Relaxed structures from a DFT study of SiCH3 adsorbed on Ru(0001)

They can include metastable forms and reference structures, such as a clean host or a free molecule. Learned potentials proposed many of the starting structures, and made any amorphous part.

A slab (CH3Ru64Si), relaxed in rev-vdW-DF2 with the first 32 atoms held:
69
Lattice="10.8425 0 0 -5.4212 9.3898 0 0 0 22.5" pbc="T T F"
Ru 0 1.565 6
Ru 2.711 1.565 6
Ru 5.421 1.565 6
Ru 8.132 1.565 6
Ru -1.355 3.912 6
Ru 1.355 3.912 6
Ru 4.066 3.912 6
Ru 6.777 3.912 6
Ru -2.711 6.26 6
Ru 0 6.26 6
Ru 2.711 6.26 6
Ru 5.421 6.26 6
Ru -4.066 8.607 6
Ru -1.355 8.607 6
Ru 1.355 8.607 6
Ru 4.066 8.607 6
Ru 1.355 0.783 8.138
Ru 4.066 0.783 8.138
Ru 6.777 0.783 8.138
Ru 9.487 0.783 8.138
Ru 0 3.13 8.138
Ru 2.711 3.13 8.138
Ru 5.421 3.13 8.138
Ru 8.132 3.13 8.138
Ru -1.355 5.477 8.138
Ru 1.355 5.477 8.138
Ru 4.066 5.477 8.138
Ru 6.777 5.477 8.138
Ru -2.711 7.825 8.138
Ru 0 7.825 8.138
Ru 2.711 7.825 8.138
Ru 5.421 7.825 8.138
Ru 0.004 1.56 10.258
Ru 2.72 1.56 10.259
Ru 5.436 1.565 10.277
Ru 8.129 1.567 10.277
Ru -1.349 3.906 10.27
Ru 1.361 3.907 10.27
Ru 4.073 3.908 10.268
Ru 6.784 3.9 10.277
Ru -2.711 6.252 10.261
Ru 0.004 6.257 10.268
Ru 2.718 6.258 10.27
Ru 5.43 6.254 10.259
Ru -4.06 8.604 10.277
Ru -1.349 8.611 10.261
Ru 1.364 8.605 10.27
Ru 4.073 8.607 10.258
Ru 4.083 0.789 12.335
Ru 6.779 0.77 12.336
Ru 9.48 0.787 12.334
Ru 0.005 3.12 12.334
Ru 2.711 3.124 12.333
Ru 5.419 3.131 12.334
Ru 8.144 3.134 12.336
Ru -1.357 5.483 12.333
Ru 1.356 5.477 12.328
Ru 4.071 5.48 12.333
Ru 6.78 5.46 12.335
Ru -0.006 7.824 12.333
Ru 2.722 7.825 12.334
Ru 1.358 0.866 12.378
Ru -2.634 7.78 12.375
Ru 5.35 7.781 12.378
Si -4.062 8.605 14.092
C -4.062 8.605 15.968
H -4.14 7.574 16.341
H -3.131 9.055 16.341
H -4.917 9.188 16.34

A slab (CH3Ru64Si), relaxed in rev-vdW-DF2 with the first 32 atoms held:
69
Lattice="10.8425 0 0 -5.4212 9.3898 0 0 0 22.5" pbc="T T F"
Ru 0 1.565 6
Ru 2.711 1.565 6
Ru 5.421 1.565 6
Ru 8.132 1.565 6
Ru -1.355 3.912 6
Ru 1.355 3.912 6
Ru 4.066 3.912 6
Ru 6.777 3.912 6
Ru -2.711 6.26 6
Ru 0 6.26 6
Ru 2.711 6.26 6
Ru 5.421 6.26 6
Ru -4.066 8.607 6
Ru -1.355 8.607 6
Ru 1.355 8.607 6
Ru 4.066 8.607 6
Ru 1.355 0.783 8.138
Ru 4.066 0.783 8.138
Ru 6.777 0.783 8.138
Ru 9.487 0.783 8.138
Ru 0 3.13 8.138
Ru 2.711 3.13 8.138
Ru 5.421 3.13 8.138
Ru 8.132 3.13 8.138
Ru -1.355 5.477 8.138
Ru 1.355 5.477 8.138
Ru 4.066 5.477 8.138
Ru 6.777 5.477 8.138
Ru -2.711 7.825 8.138
Ru 0 7.825 8.138
Ru 2.711 7.825 8.138
Ru 5.421 7.825 8.138
Ru 1.37 3.915 10.24
Ru 6.772 3.915 10.237
Ru 4.071 8.593 10.24
Ru 0.003 1.563 10.265
Ru 2.719 1.564 10.271
Ru 5.427 1.563 10.272
Ru 8.139 1.561 10.266
Ru -1.349 3.908 10.266
Ru 4.073 3.908 10.274
Ru -2.706 6.256 10.272
Ru 0.008 6.255 10.272
Ru 2.718 6.256 10.272
Ru 5.429 6.256 10.274
Ru -4.061 8.601 10.271
Ru -1.35 8.604 10.269
Ru 1.363 8.603 10.272
Ru 1.367 0.776 12.337
Ru 4.067 0.783 12.333
Ru 6.77 0.776 12.34
Ru 2.712 3.123 12.329
Ru 5.423 3.122 12.329
Ru -1.353 5.486 12.34
Ru 1.356 5.48 12.33
Ru 4.068 5.476 12.332
Ru 6.784 5.48 12.329
Ru -2.711 7.824 12.333
Ru 0.002 7.824 12.331
Ru 2.709 7.823 12.33
Ru 5.428 7.827 12.329
Ru 9.495 0.748 12.375
Ru 0.033 3.141 12.376
Ru 8.104 3.146 12.372
Si 9.483 2.349 14.147
C 9.482 2.348 16.021
H 8.612 1.788 16.394
H -0.442 1.875 16.396
H -1.412 3.381 16.396
